Relaxed structures: Ru(0001) on Al2O3(01−12) (corundum structure)

The metal film is strained to fit the substrate, and the learned potential PET-MAD placed it. DFT then relaxed the substrate's upper half and the film's two nearest planes, with the rest of the film rigid.

The substrate's slab alone (48 Al and 72 O atoms), relaxed in r2SCAN+rVV10:
120
Lattice="9.5042 0 0 0 10.241 0 0 0 28.4985" pbc="T T F"
O 0.765 1.453 5.5
O 5.517 1.453 5.5
O 1.61 4.013 5.5
O 6.362 4.013 5.5
O 0.765 6.573 5.5
O 5.517 6.573 5.5
O 1.61 9.133 5.5
O 6.362 9.133 5.5
Al 2.241 0.559 5.905
Al 6.993 0.559 5.905
Al 0.134 3.12 5.905
Al 4.886 3.12 5.905
Al 2.241 5.68 5.905
Al 6.993 5.68 5.905
Al 0.134 8.24 5.905
Al 4.886 8.24 5.905
O 3.305 2.035 6.42
O 8.057 2.035 6.42
O 3.822 4.595 6.42
O 8.574 4.595 6.42
O 3.305 7.155 6.42
O 8.057 7.155 6.42
O 3.822 9.716 6.42
O 8.574 9.716 6.42
Al 4.736 0.916 7.186
Al 9.488 0.916 7.186
Al 2.391 3.477 7.186
Al 7.143 3.477 7.186
Al 4.736 6.037 7.186
Al 9.488 6.037 7.186
Al 2.391 8.597 7.186
Al 7.143 8.597 7.186
O 1.642 0.176 7.635
O 6.394 0.176 7.635
O 0.733 2.736 7.635
O 5.485 2.736 7.635
O 1.642 5.297 7.635
O 6.394 5.297 7.635
O 0.733 7.857 7.635
O 5.485 7.857 7.635
O 4.014 1.002 8.912
O 8.767 1.002 8.912
O 3.113 3.562 8.912
O 7.865 3.562 8.912
O 4.014 6.122 8.912
O 8.767 6.122 8.912
O 3.113 8.683 8.912
O 7.865 8.683 8.912
Al 2.374 0.23 9.304
Al 7.126 0.23 9.304
Al 0.002 2.791 9.304
Al 4.754 2.791 9.304
Al 2.374 5.351 9.304
Al 7.126 5.351 9.304
Al 0.002 7.911 9.304
Al 4.754 7.911 9.304
O 1.456 1.672 9.998
O 6.208 1.672 9.998
O 0.92 4.233 9.998
O 5.672 4.233 9.998
O 1.456 6.793 9.998
O 6.208 6.793 9.998
O 0.92 9.353 9.998
O 5.672 9.353 9.998
Al 0.002 0.554 10.691
Al 4.754 0.554 10.691
Al 2.374 3.115 10.691
Al 7.126 3.115 10.691
Al 0.002 5.675 10.691
Al 4.754 5.675 10.691
Al 2.374 8.235 10.691
Al 7.126 8.235 10.691
O 4.014 2.343 11.082
O 8.766 2.343 11.082
O 3.113 4.903 11.082
O 7.865 4.903 11.082
O 4.014 7.463 11.082
O 8.766 7.463 11.082
O 3.113 10.024 11.082
O 7.865 10.024 11.082
O 0.733 0.609 12.359
O 5.485 0.609 12.359
O 1.643 3.169 12.359
O 6.395 3.169 12.359
O 0.733 5.729 12.359
O 5.485 5.729 12.359
O 1.643 8.289 12.359
O 6.395 8.289 12.359
Al 4.736 2.429 12.808
Al 9.488 2.429 12.808
Al 2.391 4.989 12.808
Al 7.143 4.989 12.808
Al 4.736 7.549 12.808
Al 9.488 7.549 12.808
Al 2.391 10.109 12.808
Al 7.143 10.109 12.808
O 3.305 1.31 13.573
O 8.057 1.31 13.573
O 3.822 3.87 13.573
O 8.574 3.87 13.573
O 3.305 6.431 13.573
O 8.057 6.431 13.573
O 3.822 8.991 13.573
O 8.574 8.991 13.573
Al 0.134 0.226 14.088
Al 4.886 0.226 14.088
Al 2.241 2.786 14.088
Al 6.993 2.786 14.088
Al 0.134 5.346 14.088
Al 4.886 5.346 14.088
Al 2.241 7.906 14.088
Al 6.993 7.906 14.088
O 0.765 1.893 14.493
O 5.517 1.893 14.493
O 1.61 4.453 14.493
O 6.362 4.453 14.493
O 0.765 7.013 14.493
O 5.517 7.013 14.493
O 1.61 9.574 14.493
O 6.362 9.574 14.493

The strained film alone (60 Ru atoms), relaxed in r2SCAN+rVV10:
60
Lattice="9.5042 0 0 0 10.241 0 0 0 28.4985" pbc="T T F"
Ru 2.675 0.264 16.91
Ru 0.141 0.946 16.91
Ru 7.111 1.629 16.91
Ru 4.576 2.312 16.91
Ru 2.042 2.994 16.91
Ru 9.011 3.677 16.91
Ru 6.477 4.36 16.91
Ru 3.942 5.043 16.91
Ru 1.408 5.725 16.91
Ru 8.378 6.408 16.91
Ru 5.843 7.091 16.91
Ru 3.309 7.774 16.91
Ru 0.774 8.456 16.91
Ru 7.744 9.139 16.91
Ru 5.21 9.822 16.91
Ru 8.153 0.448 18.937
Ru 5.618 1.131 18.937
Ru 3.084 1.813 18.937
Ru 0.549 2.496 18.937
Ru 7.519 3.179 18.937
Ru 4.985 3.861 18.937
Ru 2.45 4.544 18.937
Ru 9.42 5.227 18.937
Ru 6.886 5.91 18.937
Ru 4.351 6.593 18.937
Ru 1.817 7.275 18.937
Ru 8.787 7.958 18.937
Ru 6.252 8.641 18.937
Ru 3.718 9.323 18.937
Ru 1.183 10.006 18.937
Ru 2.674 0.26 21.044
Ru 0.14 0.942 21.044
Ru 7.11 1.625 21.044
Ru 4.575 2.308 21.044
Ru 2.041 2.99 21.044
Ru 9.011 3.673 21.044
Ru 6.476 4.356 21.044
Ru 3.942 5.039 21.044
Ru 1.407 5.721 21.044
Ru 8.377 6.404 21.044
Ru 5.843 7.087 21.044
Ru 3.308 7.77 21.044
Ru 0.774 8.452 21.044
Ru 7.743 9.135 21.044
Ru 5.209 9.818 21.044
Ru 8.166 0.487 23.172
Ru 5.631 1.17 23.172
Ru 3.097 1.853 23.172
Ru 0.563 2.535 23.172
Ru 7.532 3.218 23.172
Ru 4.998 3.901 23.172
Ru 2.463 4.584 23.172
Ru 9.433 5.266 23.172
Ru 6.899 5.949 23.172
Ru 4.364 6.632 23.172
Ru 1.83 7.314 23.172
Ru 8.8 7.997 23.172
Ru 6.265 8.68 23.172
Ru 3.731 9.363 23.172
Ru 1.196 10.045 23.172
